Relaxed structures from a DFT study of interstitial O near the interface of amorphous Al2O3 on amorphous InGaZnO4

They can include metastable forms and reference structures, such as a clean host or a free molecule. Learned potentials proposed many of the starting structures, and made any amorphous part.

A periodic cell (Al104Ga40In40O317Zn40), relaxed in HSE06:
541
Lattice="11 11 0 -11 11 0 0 0 25.6374" pbc="T T T"
O -3.411 9.454 0.232
O 7.581 9.455 0.236
O 0.278 9.892 0.232
O 0.262 20.916 0.23
Ga -2.703 3.748 0.315
Ga -2.68 14.746 0.29
In 2.592 3.959 0.476
In 2.588 14.93 0.487
O -5.302 7.19 0.629
Zn -4.095 11.221 0.616
Zn 6.893 11.211 0.643
O 5.71 7.192 0.675
Zn 3.546 11.523 0.672
Zn -7.458 11.557 0.657
In -7.423 7.512 1.039
In -1.581 20.077 1.049
O -2.047 5.33 1.092
In -0.068 6.124 1.124
In 3.57 7.504 1.109
O 1.386 7.691 1.117
In -1.577 9.058 1.06
Ga -5.304 16.293 1.056
O -1.987 16.306 1.079
Ga 5.686 16.305 1.057
In -0.022 17.129 1.121
O 1.399 18.717 1.091
O -5.164 14.21 1.157
O 5.835 14.196 1.166
O 3.847 5.389 1.292
O 3.835 16.39 1.266
O -1.893 2.683 1.604
Zn 0.017 2.9 1.639
O -7.649 9.816 1.56
O 3.359 9.783 1.585
O -7.957 13.218 1.623
O 3.075 13.189 1.64
O -1.914 13.658 1.585
Zn -0.007 13.863 1.607
O 0.387 0.961 1.736
O 0.407 11.939 1.728
Zn 1.481 9.62 1.824
Zn -9.522 9.651 1.807
O 0.91 4.518 2.204
O 0.939 15.446 2.153
O 5.802 11.236 2.327
O -5.176 11.273 2.294
O -1.264 7.506 2.529
O -2.13 10.517 2.512
O 8.827 10.524 2.545
O -1.311 18.522 2.485
Ga -5.165 13.093 2.552
Ga 5.806 13.064 2.551
O -4.627 5.547 2.84
O -4.587 16.523 2.837
Zn -2.485 16.763 2.94
Zn -2.547 5.802 2.962
O -6.712 7.701 3.042
O 4.317 7.712 3.112
Ga -0.567 11.252 3.114
Ga 10.391 11.288 3.109
In -6.712 9.877 3.439
Ga -8.146 13.024 3.425
Ga 2.855 12.992 3.438
Zn -2.149 2.836 3.508
O 0.502 9.712 3.531
In 4.327 9.872 3.457
Zn -2.126 13.807 3.495
O 0.437 20.715 3.475
O 1.097 17.696 3.64
O 1.242 6.79 3.796
O -3.81 13.013 3.79
O 7.175 13.008 3.77
O -6.381 13.646 3.861
O 4.618 13.632 3.877
Ga 1.382 15.856 3.924
Ga -0.213 18.955 3.906
Ga 1.418 4.925 3.963
Ga -0.161 7.955 3.951
Zn 5.007 15.64 3.95
Zn -5.973 15.662 3.995
In 6.132 7.309 4.138
In -3.601 10.886 4.107
O -8.084 11.342 4.102
O 2.945 11.318 4.125
In 7.437 10.911 4.202
Zn 2.892 18.111 4.248
O -1.706 4.514 4.277
In -5.005 7.306 4.25
O -1.644 15.478 4.265
O 1.665 3.025 4.351
O -4.953 9.361 4.366
O 1.663 13.995 4.363
O -0.876 1.443 4.516
Zn 3.043 7.13 4.539
O 6.058 9.378 4.515
O -0.851 12.439 4.483
O 3.233 16.173 4.534
O 3.258 5.161 4.605
O -3.117 6.874 4.937
O -3 17.876 4.898
Zn -9.37 10.169 5.016
O -8.01 8.821 5.109
Zn 1.736 10.094 5.081
O 3.199 8.872 5.325
O -2.245 10.085 5.501
Ga -5.329 13.362 5.498
Ga 5.693 13.392 5.513
O -4.8 15.144 5.515
O 6.158 15.191 5.519
Zn 0.088 2.996 5.624
O 8.764 10.117 5.639
Zn 0.082 14.017 5.638
O -0.397 8.106 5.73
O -0.327 19.106 5.693
O 0.87 15.932 5.83
O 0.836 4.906 5.857
In -2.789 4.99 5.944
O -4.47 11.83 5.901
In -2.747 15.979 5.922
O 5.185 6.756 5.977
O 6.721 11.981 5.99
O -5.939 6.831 6.109
In 2.78 15.05 6.341
In 2.756 4.005 6.368
In -2.384 8.224 6.496
In -1.199 11.54 6.48
O 4.092 13.3 6.544
In 9.832 11.571 6.605
O -6.889 13.292 6.576
In -2.281 19.209 6.556
Zn 0.226 6.515 6.731
O -10.137 10.732 6.726
O 0.885 10.734 6.734
Zn 0.296 17.54 6.694
In 4.695 8.548 6.81
In -7.123 8.289 6.922
O -1.286 13.594 7.016
O -1.278 2.648 7.057
Zn -8.286 11.92 7.102
Zn 2.606 11.999 7.121
O 1.455 2.522 7.18
O 1.438 13.61 7.17
O -1.684 6.323 7.327
O -6.854 10.378 7.291
Zn -5.369 16.325 7.326
O -1.6 17.261 7.313
Zn -5.386 5.4 7.381
O 4.478 10.551 7.381
O 6.906 8.72 7.575
In -4.641 10.81 7.649
O 1.768 18.668 7.583
O 1.542 7.603 7.681
In 6.601 10.901 7.724
O -3.602 4.455 7.79
O -3.966 8.803 7.764
O -3.558 15.418 7.76
Ga 0.819 9.265 7.912
Ga 0.814 20.264 7.875
O 3.981 4.471 7.975
O 3.98 15.473 7.988
O -2.575 11.422 8.117
O 8.566 11.478 8.329
In -2.921 13.544 8.482
In 8.08 13.615 8.531
Ga 4.386 13.685 8.485
O -0.888 19.886 8.458
O -4.932 12.882 8.646
Ga -6.605 13.704 8.554
O -0.868 9.121 8.701
O 6.071 12.906 8.671
In 0.236 3.058 8.806
In 0.242 14.03 8.832
Zn -2.489 5.587 8.99
O -6.815 8.326 9.03
O 4.351 8.417 8.957
Zn -2.419 16.488 8.979
Ga 3.859 10.252 9.135
O -7.687 12.151 9.1
O 3.242 12.21 9.051
O 5.91 6.056 9.222
Ga -7.133 10.217 9.18
O -5.099 6.117 9.278
O -9.063 9.764 9.327
O 2.019 9.773 9.3
Zn 2.324 7.507 9.429
O -0.037 12.101 9.547
O -0.089 1.159 9.617
O -1.549 3.898 9.624
In 6.396 8.028 9.61
In -4.711 8.155 9.62
O -1.575 14.778 9.621
Zn 2.243 18.604 9.565
O 6.558 10.18 9.83
O -5.305 10.371 9.77
In -1.634 10.905 9.941
O 1.639 3.949 10.021
O 1.688 14.919 10.002
Zn -9.37 11.523 10.098
Ga -1.021 18.953 10.068
O -2.693 7.119 10.222
Ga -0.999 7.938 10.182
Zn 1.641 11.47 10.165
O -2.667 18.049 10.183
O 5.327 10.73 10.334
Ga 4.702 5.293 10.363
O 0.478 6.947 10.448
In 9.271 11.205 10.408
O -6.523 14.438 10.363
O 4.538 14.403 10.362
Ga 4.687 16.293 10.368
O 0.471 17.961 10.392
Zn -4.864 12.22 10.544
O -2.912 12.476 10.575
O 3.255 6.484 10.721
Zn 5.954 12.753 10.716
O 7.936 12.797 10.666
O 3.203 17.429 10.757
Ga 2.824 3.056 11.186
Ga 2.851 14.017 11.184
O -1.248 9.408 11.342
O -1.26 20.389 11.271
In 1.183 5.382 11.637
In 1.214 16.363 11.582
In -1.804 3.079 11.689
O -8.849 12.434 11.687
O 2.145 12.424 11.716
In -1.833 13.83 11.716
O -7.628 9.363 11.85
O 3.343 9.4 11.911
O -5.581 5.932 12.021
O 5.447 5.931 12.002
Zn -3.496 6.368 11.974
Ga -6.783 7.525 11.981
Ga 4.201 7.577 11.979
O -5.116 8.483 11.974
O 5.86 8.48 11.99
Zn -3.482 17.274 11.993
O -5.735 12.215 12.236
O -0.074 14.725 12.168
O -0.022 3.712 12.303
O -2.908 4.633 12.448
Zn -6.02 10.334 12.427
Zn 4.95 10.444 12.418
O 5.124 12.398 12.407
O -2.871 15.524 12.4
O 2.827 4.302 12.511
O 2.853 15.275 12.485
O -0.953 1.076 12.6
O -0.857 12.159 12.843
Ga 0.879 1.266 12.989
Ga -1.216 8.963 13.133
Ga 0.968 12.303 13.119
Ga -1.223 19.906 13.074
O -2.716 7.795 13.23
O -2.736 18.774 13.197
Ga -8.743 9.107 13.319
Zn 4.355 4.938 13.424
Ga 2.262 9.126 13.375
O 0.524 19.25 13.407
O 3.261 7.342 13.521
O 0.525 8.303 13.484
Zn 4.319 15.939 13.458
O 3.257 18.35 13.516
O 0.568 5.645 13.674
Ga 6.637 8.468 13.746
Ga -5.068 13.05 13.694
O 0.622 16.587 13.662
Ga -4.326 8.457 13.795
Ga 5.907 13.136 13.831
O -3.216 13.204 13.799
O 7.761 13.248 13.836
O -9.536 10.745 13.874
Al -0.001 14.991 13.92
O 1.529 10.784 13.968
O -5.133 14.854 14.009
Al 0.076 4.02 14.107
Al -3.232 4.121 14.102
O -4.774 10.203 14.089
O 6.222 10.227 14.076
O 5.877 14.953 14.126
Al -3.247 15.069 14.063
O 0.921 2.469 14.33
O 1.031 13.639 14.352
O 9.488 9.964 14.54
O -1.525 9.955 14.624
Al 0.626 6.998 14.702
Al 0.639 17.968 14.655
In -1.708 12.077 14.815
In 9.272 12.088 14.756
O -1.53 14.869 14.84
O -1.559 3.842 14.859
O -3.538 16.586 15.037
O -3.506 5.621 15.083
O -7.937 9.239 15.093
O 3.084 9.225 15.138
O -5.273 7.615 15.229
O 5.732 7.618 15.225
Al -7.369 7.521 15.338
Al 3.638 7.505 15.332
O 4.125 5.696 15.359
O -5.687 12.464 15.376
O 4.115 16.716 15.375
O 5.321 12.484 15.479
Al -9.108 10.447 15.619
O -0.824 18.246 15.576
O -0.808 7.255 15.676
Al 1.944 10.451 15.703
Al -4.825 10.946 15.689
Al 6.173 10.942 15.691
O 3.064 3.392 15.824
Al -5.17 5.657 15.811
O 1.974 6.77 15.769
Al -5.173 16.692 15.827
O 1.96 17.781 15.758
O 3.066 14.424 15.884
Al -1.193 19.989 16.004
Al 1.39 2.512 16.073
O 0.678 4.259 16.053
Al 2.456 5.043 16.089
Al -2.377 6.523 16.134
Al -1.184 8.997 16.089
Al 1.389 13.548 16.125
Al 2.463 16.073 16.138
Al -2.377 17.499 16.064
O -3.187 11.322 16.237
O 7.825 11.311 16.219
O -8.779 11.988 16.301
O 2.236 12.023 16.341
O -0.503 1.873 16.446
O -2.831 8.281 16.392
O 8.182 8.266 16.356
O 0.452 9.686 16.405
O -0.476 12.895 16.42
Al -6.409 13.767 16.417
O 0.691 15.282 16.368
O 0.431 20.672 16.372
Al 4.571 13.783 16.497
Al -1.205 3.566 16.672
Al -1.157 14.593 16.678
O -5.483 9.765 16.804
O 5.516 9.755 16.802
O -5.257 15.106 16.782
O 5.728 15.116 16.833
Al -4.516 8.22 16.941
Al 6.503 8.226 16.925
O -2.071 5.139 17.23
O -2.927 13.81 17.229
O 8.061 13.814 17.248
O -2.079 16.149 17.198
O -7.041 7.692 17.296
O 3.955 7.663 17.302
O -4.331 6.394 17.369
O -4.337 17.4 17.354
Al -3.725 4.33 17.647
Al -3.715 15.319 17.62
O -8.291 10.17 17.709
O 2.714 10.169 17.707
Al -3.101 12.163 17.786
Al 7.889 12.153 17.774
O 2.51 5.202 17.861
Al -6.822 9.335 17.856
Al 4.176 9.309 17.852
O -6.718 12.93 17.927
O 2.576 16.243 17.899
O 1.523 2.576 18.048
O 4.262 12.951 17.994
Al 0.97 9.584 18.11
Al -8.38 12.048 18.141
O 1.515 13.556 18.121
Al 0.965 20.585 18.085
Al 2.611 12.057 18.185
Al 2.72 6.872 18.329
Al 2.745 17.906 18.354
O -0.681 3.511 18.494
O -0.722 14.501 18.53
Al 1.117 15.336 18.522
Al -0.123 1.79 18.648
Al 1.146 4.298 18.647
O 1.364 7.945 18.57
O -0.818 9.093 18.582
O 6.472 11.54 18.649
O 1.371 18.955 18.569
O -0.809 20.099 18.595
O -4.288 8.495 18.724
O 6.722 8.497 18.709
O -4.519 11.547 18.654
Al -0.117 12.808 18.725
O -10.147 11.211 18.832
O -1.675 11.82 18.763
O 9.312 11.82 18.758
O 0.115 5.743 18.908
O 0.855 11.199 18.872
O 0.09 16.763 18.863
Al -3.805 17.788 19.142
Al -1.549 5.049 19.214
Al -3.805 6.79 19.156
Al -1.552 16.053 19.218
O -2.065 6.835 19.326
Al -0.311 7.435 19.285
O -3.546 15.745 19.328
O -2.073 17.838 19.341
Al -0.316 18.443 19.28
O -3.543 4.743 19.352
Al -5.895 12.514 19.473
Al 5.107 12.506 19.502
O 4.539 9.345 19.637
O -6.457 9.364 19.636
Al -1.516 10.311 19.666
Al 9.474 10.311 19.661
Al -4.627 9.977 19.795
Al 6.37 9.966 19.79
O 3.451 6.738 19.942
O -7.671 11.889 19.887
O 3.318 11.871 19.923
O 3.47 17.768 19.961
O 1.878 4.236 20.345
O 5.943 6.39 20.346
O 1.843 15.276 20.311
O 0.446 1.924 20.443
O -5.048 6.393 20.366
O -3.011 10.178 20.503
O 7.983 10.171 20.503
O 0.433 12.902 20.502
O -5.024 13.81 20.451
O 5.984 13.799 20.47
Al -6.15 7.776 20.744
Al 4.839 7.762 20.737
Al -10.039 11.207 20.717
O -8.953 9.765 20.849
Al 0.972 11.186 20.751
Al -4.848 15.629 20.784
Al 6.147 15.625 20.797
O -1.24 4.705 20.943
O 2.056 9.734 20.864
Al -7.262 10.467 20.946
O 5.565 11.348 20.887
O -5.436 11.363 20.884
O -1.233 15.715 20.945
O 0.096 7.468 21.012
Al 3.743 10.452 20.958
Al 2.938 16.477 21.032
O 0.104 18.473 21.005
Al 2.946 5.473 21.052
O -0.567 10.368 21.104
O -0.574 21.397 21.095
Al 1.308 14.032 21.449
Al 1.298 2.997 21.479
O -4.799 8.795 21.455
O 6.193 8.782 21.453
O 4.375 4.581 21.638
O 4.361 15.567 21.627
Al 0.049 5.773 21.806
Al 1.655 8.154 21.779
Al -4.404 12.67 21.806
Al 6.598 12.659 21.823
Al 0.065 16.779 21.805
Al 1.659 19.176 21.766
O 3.616 8.225 22.015
O -7.382 8.281 22
O 1.818 6.269 22.149
Al -3.407 9.623 22.129
Al 7.585 9.615 22.128
O 1.835 17.295 22.146
O -2.74 13.347 22.24
O -3.82 4.849 22.311
O 8.26 13.343 22.257
O -3.814 15.857 22.3
Al -2.134 4.196 22.394
Al -2.127 15.203 22.387
O -10.009 11.488 22.529
O -8.311 13.464 22.506
O 2.681 13.452 22.491
O 0.426 3.969 22.633
O 1.002 11.429 22.56
O 0.453 14.993 22.627
O -7.145 10.942 22.75
O 3.86 10.925 22.76
Al -0.396 10.222 22.886
Al -6.854 14.371 22.909
Al 4.137 14.36 22.905
Al -0.399 21.252 22.872
O -1.95 9.068 22.99
O 9.052 9.078 22.984
O -4.004 11.111 22.999
O 6.987 11.1 23.003
O -1.216 5.931 23.088
O -5.392 13.397 23.118
O 5.602 13.388 23.127
O -1.212 16.939 23.084
O 0.755 8.826 23.282
Al -8.54 11.859 23.303
Al 2.466 11.854 23.308
O 0.761 19.872 23.265
O 5.043 6.444 23.634
O -5.966 6.46 23.586
Al -6.846 7.929 23.619
Al 4.151 7.905 23.645
Al -4.426 5.758 23.713
Al -5.652 10.841 23.707
Al 5.348 10.825 23.722
Al -4.409 16.757 23.711
Al -1.719 7.456 23.756
Al -1.714 18.464 23.75
Al -2.301 12.713 23.852
Al 8.699 12.728 23.873
O -1.693 3.542 24.207
O -3.415 7.155 24.188
O -5.623 9.139 24.234
O 5.372 9.123 24.246
O -1.014 11.516 24.183
O 9.99 11.534 24.183
O -1.679 14.534 24.187
O -3.409 18.161 24.194
Al 0.094 3.918 24.324
Al 0.11 14.913 24.314
O -6.93 14.484 24.673
O 4.055 14.462 24.672
O 2.835 19.065 24.744
O 2.841 8.039 24.78
Al 1.053 8.378 25.014
O -8.869 11.534 24.959
O 2.149 11.526 24.967
Al -5.282 13.641 25.009
Al 5.709 13.636 25.016
Al 1.046 19.406 24.994
O -4.318 4.607 25.104
O -4.288 15.611 25.103
O 1 5.118 25.213
O -0.738 7.652 25.226
Al -4.436 8.219 25.183
Al 6.559 8.207 25.197
O -5.812 11.812 25.198
O 5.194 11.798 25.214
O 7.499 12.95 25.18
O -3.499 12.952 25.16
O 1.014 16.112 25.203
O -0.723 18.666 25.21
O 0.569 2.568 25.341
O 0.575 13.55 25.321
Al 0.427 0.747 25.5
Al 0.439 11.723 25.493
